Relaxed structures: R32 Ni3S2(10-11) on Fm-3m Au(100)

1 cell of Ni3S2(10-11) on 2 of Au(100), with [01-1-1] along [001]; the film is strained by +2.7% and +1.8% in the plane and −2.1% along its normal. The learned potential PET-MAD placed the film on the substrate, for up to three pairs of terminations. DFT then relaxed up to 6 Å on each side of the interface, with the rest of the substrate held and the rest of the film rigid, and the same atoms of each slab alone.

The interface (12 Au, 9 Ni and 6 S atoms), relaxed in r2SCAN+rVV10:
27
Lattice="2.9074 2.9074 0 -2.9074 2.9074 0 0 0 35.84" pbc="T T F"
Au -1.451 4.355 6.742
Au 1.456 4.355 6.742
Au 0.001 2.9 8.779
Au 0.001 5.807 8.779
Au -1.447 1.457 10.847
Au -1.447 4.364 10.847
Au -2.883 2.917 12.891
Au 0.02 2.923 12.88
Au -1.415 1.475 14.921
Au -1.402 4.4 14.924
Au 0.098 0.124 16.981
Au 0.077 2.93 16.974
Ni -1.322 2.966 19.204
S -0.529 5.044 19.307
Ni 0.902 3.589 20.164
S -0.573 2.159 21.151
Ni -2.756 2.913 21.246
Ni -1.195 2.898 23.152
S -0.478 5.038 23.212
Ni 0.975 3.595 24.162
S -0.465 2.13 25.101
Ni -2.661 2.893 25.168
Ni -1.09 2.893 27.048
S -0.415 5.064 27.141
Ni 1.011 3.633 28.136
Ni -2.543 3.075 28.966
S -0.499 2.185 29.084

The strained slab of R32 Ni3S2(10-11) alone (9 Ni and 6 S atoms), relaxed in r2SCAN+rVV10:
15
Lattice="2.9074 2.9074 0 -2.9074 2.9074 0 0 0 23.04" pbc="T T F"
S -0.398 5.128 6.572
Ni -1.25 3.091 6.7
Ni 0.997 3.657 7.536
S -0.48 2.184 8.523
Ni -2.72 2.931 8.617
Ni -1.145 2.918 10.509
S -0.426 5.059 10.573
Ni 1.026 3.616 11.522
S -0.414 2.151 12.46
Ni -2.61 2.913 12.527
Ni -1.039 2.914 14.408
S -0.364 5.085 14.501
Ni 1.062 3.654 15.496
Ni -2.492 3.096 16.326
S -0.448 2.206 16.444
